Relaxed surfaces of TaRh3 (Pm-3m)

Miller indices refer to the conventional cell with roughly a = 3.9 Å. A slab's termination, or an adsorbate's site, needn't be the most stable one. Unless it was free, the lattice is the bulk crystal's, which may come from another functional.

A (111) slab with H2O added as an adsorbate (H2ORh12Ta4), relaxed in RPBE with the first 8 atoms held:
19
Lattice="5.534 0 0 2.767 4.7926 0 0 0 21.6777" pbc="T T F"
Rh 4.155 2.399 6.227
Rh 6.913 2.399 6.227
Rh 5.534 4.787 6.227
Ta 0 0 6.388
Ta 5.534 3.195 8.31
Rh 1.381 0.797 8.472
Rh 4.153 0.797 8.472
Rh 2.767 3.198 8.472
Rh 5.536 1.593 10.705
Rh 4.147 3.998 10.705
Rh 6.931 4.002 10.716
Ta 2.77 1.599 10.829
Ta 0.013 0.008 12.881
Rh 2.766 0.018 12.917
Rh 1.398 2.386 12.917
Rh 4.14 2.39 12.921
O 8.126 4.681 15.247
H 4.451 0.259 15.331
H 2.478 3.707 15.327

A (111) slab with H2O added as an adsorbate (H2ORh12Ta4), relaxed in RPBE with the first 8 atoms held:
19
Lattice="5.534 0 0 2.767 4.7926 0 0 0 21.6777" pbc="T T F"
Rh 4.155 2.399 6.227
Rh 6.913 2.399 6.227
Rh 5.534 4.787 6.227
Ta 0 0 6.388
Ta 5.534 3.195 8.31
Rh 1.381 0.797 8.472
Rh 4.153 0.797 8.472
Rh 2.767 3.198 8.472
Rh 5.516 1.59 10.718
Rh 4.139 3.982 10.713
Rh 6.905 3.984 10.692
Ta 2.767 1.594 10.881
Ta 2.772 4.787 12.771
Rh 2.771 0.002 12.944
Rh 1.381 2.386 12.94
Rh 4.16 2.405 13.005
H 3.032 1.855 15.362
O 3.879 2.321 15.528
H 4.499 1.598 15.735

A (111) slab with NH3 added as an adsorbate (H3NRh12Ta4), relaxed in RPBE with the first 8 atoms held:
20
Lattice="5.534 0 0 2.767 4.7926 0 0 0 21.6777" pbc="T T F"
Rh 4.155 2.399 6.227
Rh 6.913 2.399 6.227
Rh 5.534 4.787 6.227
Ta 0 0 6.388
Ta 5.534 3.195 8.31
Rh 1.381 0.797 8.472
Rh 4.153 0.797 8.472
Rh 2.767 3.198 8.472
Rh 5.534 1.59 10.709
Rh 4.143 3.998 10.709
Rh 6.924 3.998 10.709
Ta 2.767 1.597 10.826
Ta 0 0 12.903
Rh 2.767 0.018 12.919
Rh 1.399 2.387 12.919
Rh 4.134 2.387 12.919
N 0 0 15.263
H 0.84 0.478 15.604
H 4.701 0.488 15.604
H 2.762 3.827 15.603

A (111) slab with NH3 added as an adsorbate (H3NRh12Ta4), relaxed in RPBE with the first 8 atoms held:
20
Lattice="5.534 0 0 2.767 4.7926 0 0 0 21.6777" pbc="T T F"
Rh 4.155 2.399 6.227
Rh 6.913 2.399 6.227
Rh 5.534 4.787 6.227
Ta 0 0 6.388
Ta 5.534 3.195 8.31
Rh 1.381 0.797 8.472
Rh 4.153 0.797 8.472
Rh 2.767 3.198 8.472
Rh 5.511 1.595 10.717
Rh 4.137 3.975 10.717
Rh 6.897 3.982 10.691
Ta 2.761 1.595 10.888
Ta 8.298 4.791 12.762
Rh 2.762 0.006 12.946
Rh 1.385 2.389 12.946
Rh 4.173 2.411 13.053
N 4.016 2.32 15.291
H 3.137 1.842 15.504
H 4.793 1.794 15.695
H 3.999 3.258 15.695
